Relaxed structures: Pnma TcP3(100) on P4/nmm SnO(001)

5 cells of TcP3(100) on 6 of SnO(001), with [001] along [110]; the film is strained by +4.7% and +3.8% in the plane and −1.5% along its normal. The learned potential PET-MAD placed the film on the substrate, for up to three pairs of terminations. DFT then relaxed up to 6 Å on each side of the interface, with the rest of the substrate held and the rest of the film rigid, and the same atoms of each slab alone.

The strained slab of Pnma TcP3(100) alone (90 P and 30 Tc atoms), relaxed in r2SCAN+rVV10:
120
Lattice="3.7972 3.7972 0 -11.3917 11.3917 0 0 0 34.56" pbc="T T F"
P 0.704 2.071 6.673
P -1.504 4.246 6.658
P -3.674 6.416 6.659
P -5.847 8.626 6.672
P -7.473 11.839 7.028
Tc 0.714 4.349 7.604
Tc -1.432 6.489 7.61
Tc -3.572 8.636 7.604
Tc -5.631 10.729 7.576
P -5.903 13.401 7.587
Tc -8.587 13.68 7.575
P -0.682 0.758 7.946
P -2.852 2.894 7.936
P -5.026 5.069 7.936
P -7.16 7.24 7.946
P -6.753 10.2 9.481
P -9.113 12.559 9.482
P 0.063 3.505 9.561
P -2.18 5.74 9.559
P -4.416 7.985 9.561
P -9.038 10.275 9.764
P 0.077 1.268 9.939
P -2.164 3.517 9.941
P -4.402 5.758 9.941
P -6.654 8 9.939
P 0.772 4.146 11.542
P -1.499 6.415 11.539
P -3.768 8.686 11.542
P -6.068 10.964 11.501
P -8.341 13.237 11.501
Tc 3.123 4.213 11.988
Tc 0.845 6.491 11.988
Tc -1.434 8.769 11.988
Tc -3.712 11.048 11.988
Tc -5.99 13.326 11.988
P -0.548 2.788 12.823
P -2.827 5.066 12.823
P -5.105 7.344 12.823
P -7.383 9.623 12.823
P -9.662 11.901 12.823
P 2.484 3.555 14.181
P 0.206 5.833 14.181
P -2.072 8.112 14.181
P -4.351 10.39 14.181
P -6.629 12.668 14.181
Tc 0.084 3.455 15.017
Tc -2.194 5.734 15.017
Tc -4.473 8.012 15.017
Tc -6.751 10.29 15.017
Tc -9.029 12.569 15.017
P 0.005 1.093 15.48
P -2.274 3.372 15.48
P -4.552 5.65 15.48
P -6.83 7.928 15.48
P -9.109 10.207 15.48
P 0.89 4.285 17.095
P -1.388 6.563 17.095
P -3.667 8.842 17.095
P -5.945 11.12 17.095
P -8.223 13.398 17.095
P 3.11 4.224 17.469
P 0.831 6.503 17.469
P -1.447 8.781 17.469
P -3.725 11.059 17.469
P -6.004 13.338 17.469
P 0.195 3.619 19.08
P -2.084 5.897 19.08
P -4.362 8.175 19.08
P -6.64 10.454 19.08
P -8.919 12.732 19.08
Tc 0.122 1.258 19.546
Tc -2.157 3.537 19.546
Tc -4.435 5.815 19.546
Tc -6.713 8.093 19.546
Tc -8.992 10.372 19.546
P 1.512 4.959 20.382
P -0.766 7.237 20.382
P -3.044 9.516 20.382
P -5.323 11.794 20.382
P -7.601 14.072 20.382
P 0.757 1.917 21.74
P -1.521 4.196 21.74
P -3.8 6.474 21.74
P -6.078 8.752 21.74
P -8.356 11.031 21.74
Tc 0.883 4.291 22.577
Tc -1.395 6.569 22.577
Tc -3.673 8.847 22.577
Tc -5.952 11.126 22.577
Tc -8.23 13.404 22.577
P -0.56 0.574 23.041
P -2.838 2.852 23.041
P -5.117 5.131 23.041
P -7.395 7.409 23.041
P -9.673 9.687 23.041
P 0.094 3.51 24.661
P -2.185 5.789 24.661
P -4.463 8.067 24.661
P -6.741 10.345 24.661
P -9.02 12.624 24.661
P 0.145 1.282 25.004
P -2.134 3.561 25.004
P -4.412 5.839 25.004
P -6.69 8.117 25.004
P -8.969 10.396 25.004
P 0.747 4.161 26.695
P -1.531 6.439 26.695
P -3.81 8.718 26.695
P -6.088 10.996 26.695
P -8.367 13.274 26.695
Tc 3.179 4.32 26.952
Tc 0.9 6.598 26.952
Tc -1.378 8.876 26.952
Tc -3.656 11.155 26.952
Tc -5.935 13.433 26.952
P -0.655 2.759 27.747
P -2.933 5.037 27.747
P -5.211 7.316 27.747
P -7.49 9.594 27.747
P -9.768 11.873 27.747
